Relaxed structures: P-4m2 Si3Ge(112) [diamond structure (110)] on Pnma La2TiO5(001)

2 cells of Si3Ge(112) on 2 of La2TiO5(001), with [11-1] along [010]; the film is strained by +1.1% and +0.5% in the plane and −0.4% along its normal. The learned potential PET-MAD placed the film on the substrate, for up to three pairs of terminations. DFT then relaxed up to 6 Å on each side of the interface, with the rest of the substrate held and the rest of the film rigid, and the same atoms of each slab alone.

The interface (Ge24H8La32O80Si72Ti16), relaxed in r2SCAN+rVV10:
232
Lattice="7.8388 0 0 0 10.9959 0 0 0 60.48" pbc="T T F"
O 2.942 2.511 7.384
O 6.861 2.511 7.384
La 0.976 3.834 7.609
La 4.895 3.834 7.609
O 2.947 8.784 7.952
O 6.867 8.784 7.952
O 2.945 5.235 8.248
O 6.864 5.235 8.248
Ti 0.974 8.959 8.379
Ti 4.893 8.959 8.379
O 0.979 10.551 9.086
O 4.898 10.551 9.086
La 2.939 1.129 9.289
La 6.858 1.129 9.289
O 0.978 2.503 9.515
O 4.897 2.503 9.515
O 0.983 7.912 9.814
O 4.902 7.912 9.814
La 2.944 6.413 10.116
La 6.863 6.413 10.116
O 0.984 5.174 10.902
O 4.904 5.174 10.902
O 2.937 2.94 11.202
O 6.856 2.94 11.202
Ti 0.994 3.421 11.185
Ti 4.913 3.421 11.185
O 2.939 10.926 11.452
O 6.859 10.926 11.452
La 0.98 9.537 11.876
La 4.899 9.537 11.876
O 2.94 8.006 12.191
O 6.86 8.006 12.191
O 0.98 3.003 12.974
O 4.899 3.003 12.974
La 2.939 1.494 13.28
La 6.859 1.494 13.28
O 0.98 0.092 13.747
O 4.899 0.092 13.747
Ti 2.939 7.625 14.039
Ti 6.859 7.625 14.039
O 0.98 8.112 14
O 4.899 8.112 14
O 2.939 5.906 14.517
O 6.859 5.906 14.517
La 0.98 4.445 15.025
La 4.899 4.445 15.025
O 2.939 3.089 15.187
O 6.859 3.089 15.187
O 2.939 8.587 15.669
O 6.859 8.587 15.669
La 0.98 9.943 15.831
La 4.899 9.943 15.831
O 2.939 0.408 16.339
O 6.859 0.408 16.339
Ti 2.939 2.127 16.817
Ti 6.859 2.127 16.817
O 0.98 2.614 16.856
O 4.899 2.614 16.856
O 0.98 5.59 17.109
O 4.899 5.59 17.109
La 2.939 6.992 17.577
La 6.859 6.992 17.577
O 0.98 8.501 17.882
O 4.899 8.501 17.882
O 2.939 2.495 18.663
O 6.859 2.495 18.663
La 0.98 4.004 18.968
La 4.899 4.004 18.968
O 2.939 5.406 19.436
O 6.859 5.406 19.436
O 2.939 8.382 19.689
O 6.859 8.382 19.689
Ti 0.98 8.868 19.728
Ti 4.899 8.868 19.728
O 0.98 10.588 20.206
O 4.899 10.588 20.206
La 2.939 1.053 20.714
La 6.859 1.053 20.714
O 0.98 2.409 20.876
O 4.899 2.409 20.876
O 0.98 7.906 21.358
O 4.899 7.906 21.358
La 2.939 6.551 21.52
La 6.859 6.551 21.52
O 0.98 5.09 22.028
O 4.899 5.09 22.028
O 2.939 2.884 22.545
O 6.859 2.884 22.545
Ti 0.98 3.371 22.506
Ti 4.899 3.371 22.506
O 2.939 10.904 22.798
O 6.859 10.904 22.798
La 0.98 9.502 23.266
La 4.899 9.502 23.266
O 2.939 7.993 23.571
O 6.859 7.993 23.571
O 0.975 2.987 24.386
O 4.901 2.985 24.363
La 2.95 1.463 24.711
La 6.846 1.46 24.715
O 4.902 0.045 25.055
O 0.981 0.092 25.107
O 0.981 8.15 25.332
Ti 2.873 7.573 25.364
Ti 6.879 7.601 25.371
O 4.897 8.006 25.369
O 2.823 5.807 25.575
O 6.934 5.864 25.776
La 4.865 4.656 26.229
La 0.983 4.378 26.507
O 3.066 3.132 26.916
O 6.701 3.157 26.963
O 2.91 8.55 27.022
O 6.885 8.595 26.983
La 4.895 9.856 27.135
O 3.042 0.519 27.232
O 6.779 0.52 27.245
La 0.985 9.973 27.195
O 1.029 5.937 28.055
O 4.813 5.922 28.053
Ti 2.911 1.92 28.284
Ti 6.946 1.923 28.293
O 0.981 2.069 28.39
La 6.848 6.859 28.737
La 2.918 6.982 28.909
O 4.81 2.255 29.109
O 0.877 8.414 29.202
O 4.955 8.431 29.199
Ge 2.862 10.631 30.485
Si 4.842 3.069 30.629
Si 6.777 4.427 30.64
Ge 2.88 4.452 30.593
Si 4.904 9.29 30.633
Si 6.848 10.673 30.552
Si 0.893 9.216 30.67
Si 0.896 3.405 31.23
Si 6.804 6.064 32.412
Si 0.917 7.48 32.4
Ge 4.842 7.532 32.384
Si 2.872 6.063 32.453
Si 2.892 0.506 32.685
Si 6.798 0.546 32.693
Ge 4.832 1.862 32.657
Si 0.934 1.764 32.786
Si 2.893 4.745 34.447
Ge 6.782 4.742 34.45
Si 0.936 8.731 34.447
Si 0.944 3.391 34.499
Si 4.814 3.356 34.502
Si 4.815 8.738 34.486
Si 2.878 10.086 34.526
Ge 6.793 10.084 34.542
Si 2.901 0.538 36.408
Si 6.764 0.565 36.437
Ge 0.922 1.909 36.43
Si 4.827 1.921 36.416
Si 2.901 6.036 36.408
Si 6.764 6.063 36.437
Ge 0.922 7.407 36.43
Si 4.827 7.42 36.416
Si 4.852 3.287 38.34
Si 6.778 4.67 38.348
Si 4.852 8.785 38.34
Si 6.778 10.168 38.348
Si 0.876 3.314 38.369
Ge 2.873 4.658 38.362
Si 0.876 8.812 38.369
Ge 2.873 10.156 38.362
Si 6.803 0.538 40.272
Si 2.827 0.565 40.301
Si 0.89 1.921 40.279
Ge 4.823 1.909 40.294
Si 6.803 6.036 40.272
Si 2.827 6.063 40.301
Si 0.89 7.42 40.279
Ge 4.823 7.407 40.294
Si 0.914 3.287 42.204
Si 4.777 3.314 42.233
Si 2.84 4.67 42.211
Ge 6.774 4.658 42.226
Si 0.914 8.785 42.204
Si 4.777 8.812 42.233
Si 2.84 10.168 42.211
Ge 6.774 10.156 42.226
Si 2.865 0.538 44.136
Si 4.791 1.921 44.143
Si 2.865 6.036 44.136
Si 4.791 7.42 44.143
Si 6.728 0.565 44.165
Ge 0.886 1.909 44.157
Si 6.728 6.063 44.165
Ge 0.886 7.407 44.157
Si 0.84 3.314 46.097
Si 4.815 3.287 46.068
Ge 2.836 4.658 46.089
Si 6.741 4.67 46.075
Si 0.84 8.812 46.097
Si 4.815 8.785 46.068
Ge 2.836 10.156 46.089
Si 6.741 10.168 46.075
Si 6.78 0.548 47.987
Si 2.804 0.563 48.028
Si 0.869 1.925 48.001
Ge 4.799 1.909 48.018
Si 6.78 6.045 47.987
Si 2.804 6.061 48.028
Si 0.869 7.423 48.001
Ge 4.799 7.407 48.018
Si 0.899 3.3 49.917
Si 2.832 4.667 49.924
Ge 6.763 4.67 49.947
Si 0.899 8.798 49.917
Si 2.832 10.165 49.924
Ge 6.763 10.168 49.947
Si 4.772 3.32 49.951
Si 4.772 8.818 49.951
Si 2.86 0.547 51.824
Ge 0.894 1.899 51.841
Si 4.78 1.91 51.826
Si 2.86 6.045 51.824
Ge 0.894 7.397 51.841
Si 4.78 7.408 51.826
Si 6.734 0.602 51.857
Si 6.734 6.1 51.857
H 2.87 5.188 53.048
H 2.87 10.686 53.048
H 0.92 2.796 53.091
H 4.751 2.751 53.061
H 6.735 5.233 53.073
H 4.751 8.248 53.061
H 0.92 8.294 53.091
H 6.735 10.731 53.073

The strained slab of P-4m2 Si3Ge(112) [diamond structure (110)] alone (Ge24H8Si72), relaxed in r2SCAN+rVV10:
104
Lattice="7.8388 0 0 0 10.9959 0 0 0 36" pbc="T T F"
Ge 2.821 4.933 6.633
Ge 2.821 10.43 6.633
Si 6.787 4.756 6.891
Si 6.787 10.254 6.89
Si 0.94 3.685 7.488
Si 4.754 3.745 7.463
Si 0.941 9.183 7.487
Si 4.755 9.243 7.462
Si 6.792 0.585 8.837
Si 6.792 6.083 8.838
Si 2.823 0.481 8.877
Si 0.921 1.88 8.929
Ge 4.776 1.885 8.896
Si 2.823 5.979 8.877
Si 0.921 7.378 8.929
Ge 4.776 7.383 8.896
Si 0.907 3.319 10.832
Si 2.852 4.673 10.835
Ge 6.766 4.704 10.818
Si 0.908 8.817 10.832
Si 2.852 10.171 10.835
Ge 6.766 10.202 10.818
Si 4.791 3.319 10.857
Si 4.791 8.816 10.857
Si 2.878 0.547 12.762
Si 6.741 0.574 12.791
Ge 0.899 1.919 12.784
Si 4.804 1.931 12.77
Si 2.878 6.045 12.762
Si 6.741 6.072 12.791
Ge 0.899 7.417 12.784
Si 4.804 7.429 12.77
Si 0.853 3.323 14.723
Si 4.829 3.296 14.694
Ge 2.849 4.668 14.716
Si 6.754 4.68 14.702
Si 0.853 8.821 14.723
Si 4.829 8.794 14.694
Ge 2.849 10.166 14.716
Si 6.754 10.178 14.702
Si 6.779 0.547 16.626
Si 0.866 1.931 16.634
Ge 4.8 1.919 16.648
Si 6.779 6.045 16.626
Si 0.866 7.429 16.634
Ge 4.8 7.417 16.648
Si 2.803 0.574 16.655
Si 2.803 6.072 16.655
Si 0.891 3.296 18.558
Si 4.754 3.323 18.587
Si 2.817 4.68 18.565
Ge 6.75 4.668 18.58
Si 0.891 8.794 18.558
Si 4.754 8.821 18.587
Si 2.817 10.178 18.565
Ge 6.75 10.166 18.58
Si 2.841 0.547 20.49
Si 6.704 0.574 20.519
Ge 0.862 1.919 20.511
Si 4.767 1.931 20.497
Si 2.841 6.045 20.49
Si 6.704 6.072 20.519
Ge 0.862 7.417 20.511
Si 4.767 7.429 20.497
Si 4.792 3.296 22.422
Ge 2.813 4.668 22.443
Si 6.718 4.68 22.429
Si 4.792 8.794 22.422
Ge 2.813 10.166 22.443
Si 6.718 10.178 22.429
Si 0.816 3.323 22.451
Si 0.816 8.821 22.451
Si 6.757 0.557 24.341
Si 6.757 6.055 24.341
Si 2.781 0.572 24.382
Si 0.846 1.934 24.355
Ge 4.776 1.919 24.372
Si 2.781 6.07 24.382
Si 0.846 7.432 24.355
Ge 4.776 7.416 24.372
Si 0.876 3.309 26.271
Si 4.749 3.329 26.305
Si 2.808 4.676 26.278
Ge 6.739 4.679 26.301
Si 0.876 8.807 26.271
Si 4.749 8.828 26.305
Si 2.808 10.174 26.278
Ge 6.739 10.177 26.301
Si 2.836 0.556 28.178
Si 6.71 0.612 28.211
Ge 0.871 1.908 28.195
Si 4.757 1.919 28.18
Si 2.836 6.054 28.178
Si 6.71 6.11 28.211
Ge 0.871 7.406 28.195
Si 4.757 7.417 28.18
H 0.896 2.805 29.445
H 4.728 2.76 29.416
H 2.846 5.197 29.402
H 6.711 5.242 29.427
H 0.896 8.303 29.445
H 4.728 8.258 29.416
H 2.846 10.695 29.402
H 6.711 10.74 29.427

The interface (Ge24H8La32O80Si72Ti16), relaxed in r2SCAN+rVV10:
232
Lattice="7.8388 0 0 0 10.9959 0 0 0 64" pbc="T T F"
La 2.939 7.465 7.264
La 6.859 7.465 7.264
O 0.976 6.422 7.605
O 4.895 6.422 7.605
O 0.981 9.132 7.767
O 4.9 9.132 7.767
O 2.94 8.225 9.494
O 6.86 8.225 9.494
Ti 0.977 8.872 9.531
Ti 4.897 8.872 9.531
O 0.979 10.458 10.358
O 4.899 10.458 10.358
La 2.939 1.049 10.572
La 6.858 1.049 10.572
O 0.979 2.314 10.681
O 4.898 2.314 10.681
O 0.981 7.804 11.211
O 4.9 7.804 11.211
La 2.941 6.545 11.387
La 6.86 6.545 11.387
O 0.983 5.094 11.944
O 4.902 5.094 11.944
Ti 0.985 3.352 12.246
Ti 4.905 3.352 12.246
O 2.938 2.851 12.314
O 6.858 2.851 12.314
O 2.939 10.923 12.572
O 6.858 10.923 12.572
La 0.98 9.512 12.969
La 4.899 9.512 12.969
O 2.939 7.957 13.31
O 6.859 7.957 13.31
O 0.98 3.003 14.105
O 4.899 3.003 14.105
La 2.939 1.494 14.411
La 6.859 1.494 14.411
O 0.98 0.092 14.878
O 4.899 0.092 14.878
O 0.98 8.112 15.132
O 4.899 8.112 15.132
Ti 2.939 7.625 15.17
Ti 6.859 7.625 15.17
O 2.939 5.906 15.649
O 6.859 5.906 15.649
La 0.98 4.445 16.156
La 4.899 4.445 16.156
O 2.939 3.089 16.319
O 6.859 3.089 16.319
O 2.939 8.587 16.8
O 6.859 8.587 16.8
La 0.98 9.943 16.962
La 4.899 9.943 16.962
O 2.939 0.408 17.47
O 6.859 0.408 17.47
Ti 2.939 2.127 17.949
Ti 6.859 2.127 17.949
O 0.98 2.614 17.987
O 4.899 2.614 17.987
O 0.98 5.59 18.24
O 4.899 5.59 18.24
La 2.939 6.992 18.708
La 6.859 6.992 18.708
O 0.98 8.501 19.013
O 4.899 8.501 19.013
O 2.939 2.495 19.794
O 6.859 2.495 19.794
La 0.98 4.004 20.1
La 4.899 4.004 20.1
O 2.939 5.406 20.567
O 6.859 5.406 20.567
O 2.939 8.382 20.82
O 6.859 8.382 20.82
Ti 0.98 8.868 20.859
Ti 4.899 8.868 20.859
O 0.98 10.588 21.338
O 4.899 10.588 21.338
La 2.939 1.053 21.845
La 6.859 1.053 21.845
O 0.98 2.409 22.008
O 4.899 2.409 22.008
O 0.98 7.906 22.489
O 4.899 7.906 22.489
La 2.939 6.551 22.651
La 6.859 6.551 22.651
O 0.98 5.09 23.159
O 4.899 5.09 23.159
Ti 0.98 3.371 23.638
Ti 4.899 3.371 23.638
O 2.939 2.884 23.676
O 6.859 2.884 23.676
O 2.939 10.904 23.929
O 6.859 10.904 23.929
La 0.98 9.502 24.397
La 4.899 9.502 24.397
O 2.939 7.993 24.702
O 6.859 7.993 24.702
O 0.978 3.029 25.5
O 4.897 3.029 25.5
La 2.938 1.478 25.831
La 6.859 1.478 25.831
O 0.982 0.078 26.232
O 4.901 0.08 26.232
O 0.981 8.12 26.512
O 4.9 8.125 26.509
Ti 2.938 7.656 26.571
Ti 6.855 7.656 26.571
O 2.938 5.914 26.951
O 6.851 5.915 26.951
La 0.973 4.465 27.392
La 4.892 4.461 27.394
O 2.931 3.218 27.601
O 6.849 3.219 27.599
O 2.944 8.712 28.125
O 6.86 8.713 28.125
La 0.984 9.956 28.245
La 4.903 9.961 28.243
O 2.945 0.578 28.469
O 6.876 0.579 28.468
Ti 2.958 2.19 29.25
Ti 6.879 2.191 29.247
O 4.885 2.837 29.378
O 0.965 2.884 29.375
O 2.907 1.966 31.027
O 6.864 1.971 31.024
La 4.889 2.914 32.044
La 0.97 3.026 32.019
O 6.822 3.934 32.908
O 2.957 3.993 32.865
Ge 0.942 6.379 33.965
Ge 0.958 0.671 34.07
Si 4.916 6.314 34.08
Si 4.908 0.637 34.174
Si 2.936 5.008 34.214
Si 6.844 4.942 34.263
Si 2.935 10.523 34.703
Si 6.85 10.472 34.712
Si 4.913 2.065 36.128
Si 6.86 3.437 36.114
Ge 2.922 3.454 36.081
Si 0.943 7.413 36.127
Si 4.92 7.452 36.12
Si 0.95 2.027 36.153
Ge 2.918 8.762 36.233
Si 6.865 8.774 36.262
Si 0.973 0.643 38.076
Ge 4.889 0.652 38.079
Si 2.908 4.739 38.111
Si 6.874 4.739 38.089
Si 0.973 6.106 38.097
Ge 4.889 6.107 38.107
Si 2.911 10.274 38.129
Si 6.872 10.275 38.107
Si 1.002 1.987 40.024
Si 2.927 3.371 40.032
Ge 6.861 3.358 40.046
Si 1.002 7.485 40.024
Si 2.927 8.868 40.032
Ge 6.861 8.856 40.046
Si 4.864 2.014 40.053
Si 4.864 7.512 40.053
Ge 0.973 0.61 41.978
Si 4.878 0.622 41.963
Si 2.952 4.736 41.956
Si 6.815 4.763 41.985
Ge 0.973 6.107 41.978
Si 4.878 6.12 41.963
Si 2.952 10.234 41.956
Si 6.815 10.261 41.985
Si 0.927 2.014 43.917
Si 4.902 1.987 43.888
Ge 2.923 3.358 43.91
Si 6.828 3.371 43.895
Si 0.927 7.512 43.917
Si 4.902 7.485 43.888
Ge 2.923 8.856 43.91
Si 6.828 8.868 43.895
Si 0.94 0.622 45.827
Ge 4.874 0.61 45.841
Si 6.853 4.736 45.82
Si 2.877 4.763 45.849
Si 0.94 6.12 45.827
Ge 4.874 6.107 45.841
Si 6.853 10.234 45.82
Si 2.877 10.261 45.849
Si 0.965 1.987 47.752
Si 4.828 2.014 47.781
Si 2.891 3.371 47.759
Ge 6.824 3.358 47.773
Si 0.965 7.485 47.752
Si 4.828 7.512 47.781
Si 2.891 8.868 47.759
Ge 6.824 8.856 47.773
Ge 0.936 0.61 49.705
Si 4.841 0.622 49.691
Si 2.915 4.736 49.684
Si 6.778 4.763 49.712
Ge 0.936 6.107 49.705
Si 4.841 6.12 49.691
Si 2.915 10.234 49.684
Si 6.778 10.261 49.712
Si 0.904 2.012 51.644
Si 4.88 1.997 51.603
Ge 2.899 3.358 51.634
Si 6.808 3.374 51.616
Si 0.904 7.51 51.644
Si 4.88 7.495 51.603
Ge 2.899 8.856 51.634
Si 6.808 8.872 51.616
Si 0.931 0.618 53.539
Si 6.838 4.749 53.532
Si 0.931 6.116 53.539
Si 6.838 10.247 53.532
Ge 4.863 0.621 53.562
Si 2.872 4.769 53.567
Ge 4.863 6.119 53.562
Si 2.872 10.267 53.567
Si 0.96 1.996 55.44
Si 2.88 3.359 55.442
Si 0.96 7.494 55.44
Si 2.88 8.857 55.442
Si 4.834 2.051 55.473
Ge 6.833 3.348 55.456
Si 4.834 7.549 55.473
Ge 6.833 8.846 55.456
H 0.97 1.139 56.664
H 4.835 1.184 56.689
H 2.851 4.2 56.677
H 6.859 4.245 56.706
H 0.97 6.637 56.664
H 4.835 6.682 56.689
H 2.851 9.698 56.677
H 6.859 9.743 56.706

The interface (Ge24H8La32O80Si72Ti16), relaxed in r2SCAN+rVV10:
232
Lattice="7.8388 0 0 0 10.9959 0 0 0 61.44" pbc="T T F"
La 2.944 6.976 6.94
La 6.864 6.976 6.94
O 0.983 8.088 7.027
O 4.902 8.088 7.027
O 2.899 5.631 8.512
O 6.819 5.631 8.512
O 2.946 8.518 8.72
O 6.866 8.518 8.72
Ti 0.978 8.883 8.846
Ti 4.897 8.883 8.846
O 0.981 10.592 9.28
O 4.901 10.592 9.28
La 2.938 1.161 9.869
La 6.858 1.161 9.869
O 0.978 2.38 10.047
O 4.898 2.38 10.047
O 0.983 7.931 10.419
O 4.902 7.931 10.419
La 2.94 6.422 10.636
La 6.859 6.422 10.636
O 0.98 5.184 11.417
O 4.899 5.184 11.417
Ti 0.984 3.417 11.611
Ti 4.904 3.417 11.611
O 2.939 2.945 11.66
O 6.858 2.945 11.66
O 2.939 10.953 11.839
O 6.858 10.953 11.839
La 0.98 9.495 12.347
La 4.899 9.495 12.347
O 2.94 8.036 12.669
O 6.859 8.036 12.669
O 0.98 3.003 13.435
O 4.899 3.003 13.435
La 2.939 1.494 13.741
La 6.859 1.494 13.741
O 0.98 0.092 14.208
O 4.899 0.092 14.208
Ti 2.939 7.625 14.5
Ti 6.859 7.625 14.5
O 0.98 8.112 14.462
O 4.899 8.112 14.462
O 2.939 5.906 14.979
O 6.859 5.906 14.979
La 0.98 4.445 15.486
La 4.899 4.445 15.486
O 2.939 3.089 15.649
O 6.859 3.089 15.649
O 2.939 8.587 16.13
O 6.859 8.587 16.13
La 0.98 9.943 16.292
La 4.899 9.943 16.292
O 2.939 0.408 16.8
O 6.859 0.408 16.8
Ti 2.939 2.127 17.279
Ti 6.859 2.127 17.279
O 0.98 2.614 17.317
O 4.899 2.614 17.317
O 0.98 5.59 17.57
O 4.899 5.59 17.57
La 2.939 6.992 18.038
La 6.859 6.992 18.038
O 0.98 8.501 18.343
O 4.899 8.501 18.343
O 2.939 2.495 19.124
O 6.859 2.495 19.124
La 0.98 4.004 19.43
La 4.899 4.004 19.43
O 2.939 5.406 19.897
O 6.859 5.406 19.897
O 2.939 8.382 20.151
O 6.859 8.382 20.151
Ti 0.98 8.868 20.189
Ti 4.899 8.868 20.189
O 0.98 10.588 20.668
O 4.899 10.588 20.668
La 2.939 1.053 21.175
La 6.859 1.053 21.175
O 0.98 2.409 21.338
O 4.899 2.409 21.338
O 0.98 7.906 21.819
O 4.899 7.906 21.819
La 2.939 6.551 21.981
La 6.859 6.551 21.981
O 0.98 5.09 22.489
O 4.899 5.09 22.489
O 2.939 2.884 23.006
O 6.859 2.884 23.006
Ti 0.98 3.371 22.968
Ti 4.899 3.371 22.968
O 2.939 10.904 23.259
O 6.859 10.904 23.259
La 0.98 9.502 23.727
La 4.899 9.502 23.727
O 2.939 7.993 24.032
O 6.859 7.993 24.032
O 0.98 3.046 24.824
O 4.899 3.05 24.822
La 2.942 1.469 25.127
La 6.856 1.469 25.127
O 0.98 0.074 25.577
O 4.899 0.074 25.581
O 0.98 8.099 25.845
O 4.899 8.103 25.843
Ti 2.941 7.653 25.891
Ti 6.857 7.654 25.892
O 2.941 5.883 26.163
O 6.857 5.884 26.168
La 0.981 4.514 26.71
O 2.947 3.123 26.84
O 6.85 3.126 26.84
La 4.897 4.523 26.762
O 2.942 8.728 27.449
O 6.856 8.728 27.45
La 0.98 9.982 27.62
La 4.898 9.989 27.624
O 2.928 0.609 27.939
O 6.869 0.607 27.935
Ti 2.933 2.307 28.496
Ti 6.864 2.303 28.494
O 0.979 2.63 28.542
O 4.898 2.574 28.58
O 2.964 4.559 29.116
O 6.833 4.555 29.128
La 0.981 4.158 30.348
La 4.901 4.068 30.404
O 2.894 2.494 30.576
O 6.901 2.462 30.567
Ge 4.869 0.289 31.902
Si 1.001 0.314 31.976
Si 6.879 1.637 32.024
Si 2.911 1.702 32.055
Ge 4.857 6.553 32.168
Si 0.98 6.56 32.27
Si 6.846 7.601 32.792
Si 2.912 7.673 32.801
Ge 6.844 3.441 33.816
Si 2.932 3.45 33.851
Si 0.994 4.863 33.972
Si 4.861 4.882 33.995
Si 0.997 10.545 34.166
Si 4.863 10.575 34.172
Ge 6.84 9.297 34.327
Si 2.938 9.288 34.364
Si 2.949 2.276 35.956
Si 6.823 2.284 35.976
Ge 0.968 6.247 35.968
Si 4.889 6.248 35.959
Si 2.952 7.618 36.032
Ge 0.963 0.939 36.067
Si 4.89 0.934 36.053
Si 6.825 7.619 36.055
Si 6.843 3.592 37.937
Si 4.917 4.976 37.93
Si 6.843 9.091 37.937
Si 4.917 10.474 37.93
Ge 2.938 3.605 37.951
Si 0.942 4.949 37.959
Ge 2.938 9.103 37.951
Si 0.942 10.447 37.959
Si 0.955 0.844 39.869
Ge 4.889 0.856 39.883
Si 2.892 2.2 39.891
Si 6.868 2.227 39.862
Si 0.955 6.341 39.869
Ge 4.889 6.354 39.883
Si 2.892 7.698 39.891
Si 6.868 7.725 39.862
Si 2.906 3.592 41.801
Ge 6.839 3.605 41.815
Si 4.843 4.949 41.822
Si 0.98 4.976 41.794
Si 2.906 9.091 41.801
Ge 6.839 9.103 41.815
Si 4.843 10.447 41.822
Si 0.98 10.474 41.794
Si 4.856 0.844 43.733
Ge 0.951 0.856 43.747
Si 2.93 2.227 43.725
Si 4.856 6.341 43.733
Ge 0.951 6.354 43.747
Si 2.93 7.725 43.725
Si 6.793 2.2 43.754
Si 6.793 7.698 43.754
Ge 2.901 3.605 45.679
Si 6.807 3.592 45.665
Si 0.905 4.949 45.686
Si 4.881 4.976 45.657
Ge 2.901 9.103 45.679
Si 6.807 9.091 45.665
Si 0.905 10.447 45.686
Si 4.881 10.474 45.657
Si 0.918 0.844 47.596
Ge 4.852 0.856 47.611
Si 2.856 2.2 47.618
Si 6.831 2.227 47.589
Si 0.918 6.341 47.596
Ge 4.852 6.354 47.611
Si 2.856 7.698 47.618
Si 6.831 7.725 47.589
Si 2.885 3.589 49.522
Ge 6.815 3.605 49.539
Si 0.957 4.966 49.509
Si 4.82 4.951 49.55
Si 2.885 9.087 49.522
Ge 6.815 9.103 49.539
Si 4.82 10.449 49.55
Si 0.957 10.464 49.509
Si 4.847 0.847 51.445
Si 2.915 2.214 51.438
Si 4.847 6.345 51.445
Si 2.915 7.712 51.438
Ge 0.94 0.844 51.468
Si 6.788 2.194 51.473
Ge 0.94 6.342 51.468
Si 6.788 7.692 51.473
Si 6.796 3.604 53.348
Si 4.875 4.967 53.345
Si 6.796 9.102 53.348
Si 4.875 10.465 53.345
Ge 2.91 3.615 53.362
Si 0.911 4.912 53.378
Ge 2.91 9.113 53.362
Si 0.911 10.41 53.378
H 0.912 0.281 54.594
H 4.886 0.326 54.569
H 2.936 2.718 54.612
H 6.767 2.764 54.583
H 0.912 5.779 54.594
H 4.886 5.824 54.569
H 2.936 8.216 54.612
H 6.767 8.261 54.583
